Relaxed structures from a DFT study of HCN adsorbed on α-cristobalite SiO2(101) with 4.9 single silanols per nm²

They can include metastable forms and reference structures, such as a clean host or a free molecule. Learned potentials proposed many of the starting structures, and made any amorphous part.

A slab (CH17NO64Si32), relaxed in r2SCAN+rVV10 with the first 40 atoms held:
115
Lattice="12.8567 0 0 -2.0524 12.6918 0 0 0 25" pbc="T T F"
H 7.08 2.814 5
H 3.353 5.987 5
H -0.375 9.16 5
H 8.755 12.333 5
H 1.73 0.184 5.474
H 10.859 3.357 5.474
H 7.132 6.53 5.474
H 3.405 9.703 5.474
O 5.86 1.102 6.332
O 2.133 4.275 6.332
O 11.262 7.448 6.332
O 7.535 10.621 6.332
Si 6.589 2.542 6.355
Si 2.862 5.715 6.355
Si -0.866 8.888 6.355
Si 8.264 12.061 6.355
Si 2.254 0.294 6.843
O 9.267 0.518 6.773
Si 11.383 3.467 6.843
O 5.539 3.691 6.773
Si 7.656 6.64 6.843
O 1.812 6.864 6.773
Si 3.929 9.813 6.843
O 10.941 10.037 6.773
O 0 2.816 6.898
O 9.129 5.989 6.898
O 5.402 9.162 6.898
O 1.675 12.335 6.898
Si 5.232 0.017 7.345
O 2.383 1.84 7.29
Si 1.505 3.19 7.345
O 11.512 5.013 7.29
Si 10.634 6.363 7.345
O 7.785 8.186 7.29
Si 6.907 9.536 7.345
O 4.058 11.358 7.29
O 7.806 2.577 7.414
O 4.078 5.75 7.414
O 0.351 8.923 7.414
O 9.48 12.096 7.414
Si 9.105 1.721 7.844
O 10.41 2.673 7.865
Si 5.378 4.891 7.855
O 6.68 5.848 7.863
Si 1.65 8.065 7.855
O 2.953 9.02 7.864
Si 10.777 11.238 7.853
O -0.775 12.191 7.864
O 5.264 0.637 8.834
O 1.536 3.82 8.829
O 10.663 7.014 8.82
O 6.913 10.175 8.827
O 8.9 1.143 9.335
O 5.202 4.308 9.352
O 1.454 7.499 9.356
O 10.558 10.674 9.35
O 9.233 5.33 10.221
Si 4.602 0.406 10.283
O 0.139 2.149 10.298
Si 0.897 3.579 10.284
Si 10.001 6.754 10.262
O 5.489 8.512 10.273
Si 6.264 9.932 10.282
O 1.729 11.703 10.281
O 3.611 1.638 10.605
O -0.136 4.775 10.611
O 8.971 7.946 10.612
O 5.246 11.137 10.634
Si 9.426 1.353 10.848
Si 5.699 4.519 10.882
Si 1.94 7.695 10.891
Si 11.064 10.846 10.879
O 10.887 0.7 11.038
O 7.176 3.911 11.113
O 3.411 7.074 11.105
O -0.323 10.211 11.05
O 9.567 2.914 11.235
O 5.801 6.085 11.25
O 2.051 9.256 11.291
O -1.662 12.402 11.304
O 5.759 0.396 11.416
Si 12.417 1.095 11.38
O 2.065 3.617 11.402
Si 8.722 4.286 11.358
O 11.164 6.769 11.387
Si 4.952 7.453 11.386
O 7.445 9.961 11.388
Si 1.204 10.625 11.38
Si -0.375 5.905 11.749
O 8.378 0.597 11.819
Si 3.388 2.751 11.763
O 4.67 3.728 11.848
O 0.896 6.899 11.84
Si 8.747 9.076 11.753
O 10.03 10.056 11.841
Si 5.063 12.283 11.765
O -0.247 1.806 12.836
O 8.947 4.962 12.824
O 5.11 8.093 12.868
O 1.44 11.214 12.874
H 1.268 12.146 13.05
O 3.144 1.989 13.182
H 9.855 4.939 13.157
O -0.732 5.178 13.164
H 6.01 8.194 13.204
O 8.387 8.373 13.176
H -0.349 4.307 13.315
H 8.744 7.496 13.347
O 5.008 11.649 13.263
H 2.233 2.01 13.493
H 4.303 11.023 13.456
H 12.124 1.355 13.557
H 6.835 11.954 14.202
C 7.794 12.435 14.315
N 10.855 0.282 14.405

A slab (CH17NO64Si32), relaxed in r2SCAN+rVV10 with the first 40 atoms held:
115
Lattice="12.8567 0 0 -2.0524 12.6918 0 0 0 25" pbc="T T F"
H 7.08 2.814 5
H 3.353 5.987 5
H -0.375 9.16 5
H 8.755 12.333 5
H 1.73 0.184 5.474
H 10.859 3.357 5.474
H 7.132 6.53 5.474
H 3.405 9.703 5.474
O 5.86 1.102 6.332
O 2.133 4.275 6.332
O 11.262 7.448 6.332
O 7.535 10.621 6.332
Si 6.589 2.542 6.355
Si 2.862 5.715 6.355
Si -0.866 8.888 6.355
Si 8.264 12.061 6.355
Si 2.254 0.294 6.843
O 9.267 0.518 6.773
Si 11.383 3.467 6.843
O 5.539 3.691 6.773
Si 7.656 6.64 6.843
O 1.812 6.864 6.773
Si 3.929 9.813 6.843
O 10.941 10.037 6.773
O 0 2.816 6.898
O 9.129 5.989 6.898
O 5.402 9.162 6.898
O 1.675 12.335 6.898
Si 5.232 0.017 7.345
O 2.383 1.84 7.29
Si 1.505 3.19 7.345
O 11.512 5.013 7.29
Si 10.634 6.363 7.345
O 7.785 8.186 7.29
Si 6.907 9.536 7.345
O 4.058 11.358 7.29
O 7.806 2.577 7.414
O 4.078 5.75 7.414
O 0.351 8.923 7.414
O 9.48 12.096 7.414
Si 5.378 4.889 7.849
Si 1.653 8.067 7.847
Si 9.106 1.719 7.85
O 10.407 2.675 7.863
O 6.676 5.85 7.864
O 2.954 9.023 7.862
Si 10.78 11.237 7.852
O -0.776 12.194 7.862
O 5.259 0.672 8.817
O 1.497 3.832 8.827
O 10.653 7.006 8.824
O 6.91 10.169 8.831
O 8.914 1.138 9.344
O 5.193 4.281 9.335
O 1.487 7.489 9.344
O 10.599 10.648 9.345
O 9.149 5.39 10.244
O 1.711 11.751 10.236
Si 4.57 0.463 10.255
O 0.05 2.235 10.32
Si 0.845 3.644 10.292
Si 9.967 6.787 10.264
O 5.443 8.585 10.333
Si 6.254 9.986 10.289
O 3.576 1.69 10.576
O -0.138 4.882 10.626
O 8.97 8.021 10.579
O 5.263 11.217 10.612
Si 9.407 1.38 10.869
Si 5.672 4.522 10.863
Si 1.944 7.75 10.874
Si 11.078 10.891 10.875
O 10.86 0.737 11.12
O 7.137 3.912 11.138
O -0.309 10.278 11.138
O 9.541 2.954 11.199
O 5.791 6.104 11.161
O 3.396 7.105 11.181
O 2.097 9.325 11.195
O -1.659 12.464 11.201
O 5.723 0.473 11.391
Si 12.4 1.133 11.403
O 2.03 3.667 11.392
Si 8.684 4.31 11.366
O 11.105 6.787 11.41
Si 4.953 7.46 11.387
O 7.424 10.002 11.407
Si 1.234 10.68 11.361
Si 3.339 2.791 11.746
Si 8.749 9.132 11.738
O 8.335 0.649 11.839
O 4.613 3.79 11.843
Si -0.384 6.001 11.781
O 0.856 7.043 11.827
O 10.023 10.121 11.835
Si 5.014 12.347 11.75
O 8.911 4.952 12.845
O 1.47 11.335 12.834
O 12.554 1.698 12.909
O 5.178 7.961 12.927
H 0.586 1.881 13.236
O 3.01 2.051 13.154
H 9.793 4.848 13.224
O -0.656 5.347 13.232
H 6.104 8.047 13.198
O 8.386 8.402 13.151
H 2.373 11.289 13.175
O 4.663 11.665 13.188
H 3.358 1.164 13.293
H 8.863 7.595 13.372
H 5.309 11.08 13.591
H 0.125 5.138 13.77
H 3.841 6.495 14.033
C 2.958 5.904 14.197
N 1.999 5.294 14.352

A slab (CH17NO64Si32), relaxed in r2SCAN+rVV10 with the first 40 atoms held:
115
Lattice="12.8567 0 0 -2.0524 12.6918 0 0 0 25" pbc="T T F"
H 7.08 2.814 5
H 3.353 5.987 5
H -0.375 9.16 5
H 8.755 12.333 5
H 1.73 0.184 5.474
H 10.859 3.357 5.474
H 7.132 6.53 5.474
H 3.405 9.703 5.474
O 5.86 1.102 6.332
O 2.133 4.275 6.332
O 11.262 7.448 6.332
O 7.535 10.621 6.332
Si 6.589 2.542 6.355
Si 2.862 5.715 6.355
Si -0.866 8.888 6.355
Si 8.264 12.061 6.355
Si 2.254 0.294 6.843
O 9.267 0.518 6.773
Si 11.383 3.467 6.843
O 5.539 3.691 6.773
Si 7.656 6.64 6.843
O 1.812 6.864 6.773
Si 3.929 9.813 6.843
O 10.941 10.037 6.773
O 0 2.816 6.898
O 9.129 5.989 6.898
O 5.402 9.162 6.898
O 1.675 12.335 6.898
Si 5.232 0.017 7.345
O 2.383 1.84 7.29
Si 1.505 3.19 7.345
O 11.512 5.013 7.29
Si 10.634 6.363 7.345
O 7.785 8.186 7.29
Si 6.907 9.536 7.345
O 4.058 11.358 7.29
O 7.806 2.577 7.414
O 4.078 5.75 7.414
O 0.351 8.923 7.414
O 9.48 12.096 7.414
Si 1.651 8.067 7.844
Si 9.104 1.719 7.855
O 10.408 2.674 7.864
Si 5.375 4.892 7.853
O 6.68 5.845 7.865
O 2.955 9.019 7.865
Si 10.78 11.237 7.855
O -0.775 12.194 7.863
O 5.262 0.667 8.82
O 1.511 3.828 8.828
O 10.666 6.983 8.834
O 6.938 10.166 8.828
O 1.446 7.49 9.335
O 8.909 1.153 9.356
O 5.156 4.329 9.35
O 10.604 10.654 9.352
O 1.777 11.676 10.22
Si 4.599 0.408 10.262
O 0.086 2.167 10.274
Si 0.862 3.586 10.282
O 9.183 5.356 10.281
Si 10.004 6.752 10.283
O 5.542 8.494 10.296
Si 6.299 9.925 10.284
O 3.57 1.601 10.611
O -0.156 4.791 10.634
O 9.012 7.983 10.605
O 5.265 11.12 10.61
Si 1.972 7.7 10.848
Si 9.394 1.348 10.892
Si 5.662 4.5 10.88
Si -1.756 10.865 10.882
O 3.433 7.047 11.039
O 10.865 0.728 11.105
O 7.131 3.865 11.051
O -0.279 10.256 11.112
O 2.112 9.261 11.235
O -1.654 12.431 11.25
O 9.504 2.909 11.292
O 5.792 6.056 11.305
O 5.761 0.422 11.387
Si 12.406 1.107 11.386
O 2.043 3.615 11.388
Si 8.658 4.279 11.38
O 11.161 6.742 11.416
Si 4.963 7.441 11.38
O 7.467 9.963 11.402
Si 1.267 10.633 11.357
Si 5.027 12.249 11.749
O 8.35 0.551 11.84
Si 3.345 2.729 11.753
O 4.627 3.71 11.841
Si -0.339 5.938 11.765
O 0.924 6.944 11.819
Si 8.79 9.097 11.763
O 10.072 10.074 11.848
O 5.156 8.153 12.835
O 1.491 11.31 12.823
O 12.564 1.747 12.868
O 8.893 4.868 12.875
H 8.721 5.8 13.05
H 0.607 1.847 13.204
O 2.985 2.026 13.175
O 8.546 8.336 13.182
H 2.398 11.285 13.157
O 4.671 11.522 13.164
H 3.34 1.147 13.344
O -0.393 5.305 13.264
H 5.051 10.649 13.313
H 11.758 4.679 13.457
H 7.634 8.357 13.493
H 4.669 7.706 13.556
H 1.429 5.625 14.207
C 2.388 6.106 14.32
N 3.397 6.645 14.41

A slab (CH17NO64Si32), relaxed in r2SCAN+rVV10 with the first 40 atoms held:
115
Lattice="12.8567 0 0 -2.0524 12.6918 0 0 0 25" pbc="T T F"
H 7.08 2.814 5
H 3.353 5.987 5
H -0.375 9.16 5
H 8.755 12.333 5
H 1.73 0.184 5.474
H 10.859 3.357 5.474
H 7.132 6.53 5.474
H 3.405 9.703 5.474
O 5.86 1.102 6.332
O 2.133 4.275 6.332
O 11.262 7.448 6.332
O 7.535 10.621 6.332
Si 6.589 2.542 6.355
Si 2.862 5.715 6.355
Si -0.866 8.888 6.355
Si 8.264 12.061 6.355
Si 2.254 0.294 6.843
O 9.267 0.518 6.773
Si 11.383 3.467 6.843
O 5.539 3.691 6.773
Si 7.656 6.64 6.843
O 1.812 6.864 6.773
Si 3.929 9.813 6.843
O 10.941 10.037 6.773
O 0 2.816 6.898
O 9.129 5.989 6.898
O 5.402 9.162 6.898
O 1.675 12.335 6.898
Si 5.232 0.017 7.345
O 2.383 1.84 7.29
Si 1.505 3.19 7.345
O 11.512 5.013 7.29
Si 10.634 6.363 7.345
O 7.785 8.186 7.29
Si 6.907 9.536 7.345
O 4.058 11.358 7.29
O 7.806 2.577 7.414
O 4.078 5.75 7.414
O 0.351 8.923 7.414
O 9.48 12.096 7.414
Si 9.105 1.721 7.857
O 10.41 2.672 7.864
Si 5.373 4.891 7.85
O 6.68 5.842 7.865
Si 1.652 8.066 7.851
O 2.953 9.023 7.863
Si 10.779 11.237 7.857
O -0.775 12.192 7.864
O 5.258 0.658 8.823
O 1.531 3.824 8.825
O 10.669 6.98 8.835
O 6.929 10.177 8.823
O 5.129 4.318 9.34
O 8.909 1.181 9.37
O 1.472 7.498 9.352
O 10.582 10.676 9.361
O 0.061 2.158 10.234
O 9.19 5.32 10.232
O 5.483 8.497 10.233
O 1.724 11.687 10.219
Si 4.573 0.406 10.255
Si 0.85 3.576 10.259
Si 9.995 6.729 10.277
Si 6.263 9.917 10.264
O 3.556 1.614 10.585
O -0.161 4.787 10.588
O 8.985 7.949 10.589
O 5.239 11.121 10.599
Si 9.355 1.375 10.917
Si 5.62 4.51 10.869
Si 1.933 7.717 10.89
Si 11.037 10.871 10.906
O 7.089 3.875 11.043
O -0.338 10.282 11.15
O 10.833 0.783 11.165
O 3.404 7.114 11.155
O 5.758 6.07 11.261
O 2.041 9.284 11.268
O -1.72 12.437 11.301
O 5.725 0.41 11.391
Si 12.385 1.14 11.385
O 9.447 2.929 11.359
O 2 3.587 11.397
Si 8.606 4.316 11.369
O 11.141 6.722 11.421
Si 4.959 7.467 11.38
O 7.425 9.935 11.387
Si 1.209 10.661 11.371
Si 3.321 2.722 11.745
Si 4.995 12.24 11.745
O 8.31 0.555 11.842
O 4.587 3.724 11.837
Si -0.364 5.897 11.757
O 0.872 6.936 11.821
Si 8.735 9.051 11.754
O 9.997 10.064 11.847
O -0.234 1.858 12.836
N 8.737 5.174 12.843
O 5.21 8.154 12.837
O 1.445 11.37 12.823
O 8.382 8.298 13.148
H 0.672 1.805 13.173
O 2.977 1.975 13.152
H -0.328 4.202 13.187
O -0.543 5.142 13.187
H 8.598 7.351 13.206
H 6.123 8.119 13.159
H 2.348 11.316 13.165
O 4.646 11.511 13.161
H 3.304 1.075 13.265
H 5.006 10.629 13.306
C 9.441 4.803 13.821
H 9.977 3.851 13.896
O 9.57 5.604 14.886
H 10.23 5.241 15.488

A slab (H16O64Si32), relaxed in r2SCAN+rVV10 with the first 40 atoms held:
112
Lattice="12.8567 0 0 -2.0524 12.6918 0 0 0 25" pbc="T T F"
H 7.08 2.814 5
H 3.353 5.987 5
H -0.375 9.16 5
H 8.755 12.333 5
H 1.73 0.184 5.474
H 10.859 3.357 5.474
H 7.132 6.53 5.474
H 3.405 9.703 5.474
O 5.86 1.102 6.332
O 2.133 4.275 6.332
O 11.262 7.448 6.332
O 7.535 10.621 6.332
Si 6.589 2.542 6.355
Si 2.862 5.715 6.355
Si -0.866 8.888 6.355
Si 8.264 12.061 6.355
Si 2.254 0.294 6.843
O 9.267 0.518 6.773
Si 11.383 3.467 6.843
O 5.539 3.691 6.773
Si 7.656 6.64 6.843
O 1.812 6.864 6.773
Si 3.929 9.813 6.843
O 10.941 10.037 6.773
O 0 2.816 6.898
O 9.129 5.989 6.898
O 5.402 9.162 6.898
O 1.675 12.335 6.898
Si 5.232 0.017 7.345
O 2.383 1.84 7.29
Si 1.505 3.19 7.345
O 11.512 5.013 7.29
Si 10.634 6.363 7.345
O 7.785 8.186 7.29
Si 6.907 9.536 7.345
O 4.058 11.358 7.29
O 7.806 2.577 7.414
O 4.078 5.75 7.414
O 0.351 8.923 7.414
O 9.48 12.096 7.414
Si 9.104 1.72 7.847
O 10.41 2.672 7.865
Si 5.379 4.891 7.854
O 6.68 5.848 7.863
Si 1.65 8.065 7.854
O 2.953 9.02 7.864
Si 10.777 11.237 7.851
O -0.776 12.193 7.865
O 5.268 0.642 8.829
O 1.527 3.806 8.838
O 10.671 7.016 8.817
O 6.912 10.176 8.826
O 8.9 1.147 9.34
O 10.559 10.671 9.348
O 5.203 4.311 9.351
O 1.45 7.499 9.354
O 9.248 5.322 10.211
Si 4.613 0.413 10.281
O 0.124 2.155 10.33
Si 0.897 3.579 10.299
Si 10.004 6.753 10.255
O 5.486 8.528 10.282
Si 6.268 9.945 10.286
O 1.729 11.713 10.277
O 3.618 1.647 10.596
O -0.127 4.781 10.631
O 8.968 7.939 10.599
O 5.263 11.158 10.638
Si 9.404 1.35 10.862
Si 5.704 4.532 10.879
Si 1.947 7.702 10.884
Si 11.065 10.83 10.877
O -0.316 10.212 11.045
O 10.868 0.69 11.057
O 7.18 3.921 11.108
O 3.413 7.071 11.091
O 9.567 2.913 11.243
O 5.806 6.098 11.242
O 2.06 9.264 11.279
O -1.675 12.39 11.309
O 5.761 0.404 11.415
Si 12.398 1.075 11.377
O 2.064 3.605 11.419
Si 8.727 4.29 11.353
O 11.165 6.777 11.382
Si 4.95 7.462 11.386
O 7.456 9.956 11.383
Si 1.211 10.632 11.374
O 8.364 0.609 11.84
Si 3.403 2.752 11.76
O 4.672 3.744 11.845
Si -0.37 5.927 11.753
O 0.902 6.915 11.841
Si 8.747 9.061 11.751
O 10.037 10.037 11.84
Si 5.058 12.28 11.798
O 8.949 4.983 12.813
O -0.267 1.769 12.854
O 5.077 8.086 12.875
O 1.435 11.219 12.871
H 1.344 12.165 13.028
H 9.858 4.972 13.145
O 3.184 1.978 13.178
O -0.736 5.227 13.181
H 5.963 8.263 13.215
O 8.405 8.341 13.167
H 8.69 7.428 13.283
O 4.956 11.632 13.271
H -0.267 4.418 13.403
H 4.231 11.024 13.445
H 2.289 2.023 13.526
H 12.167 1.317 13.589
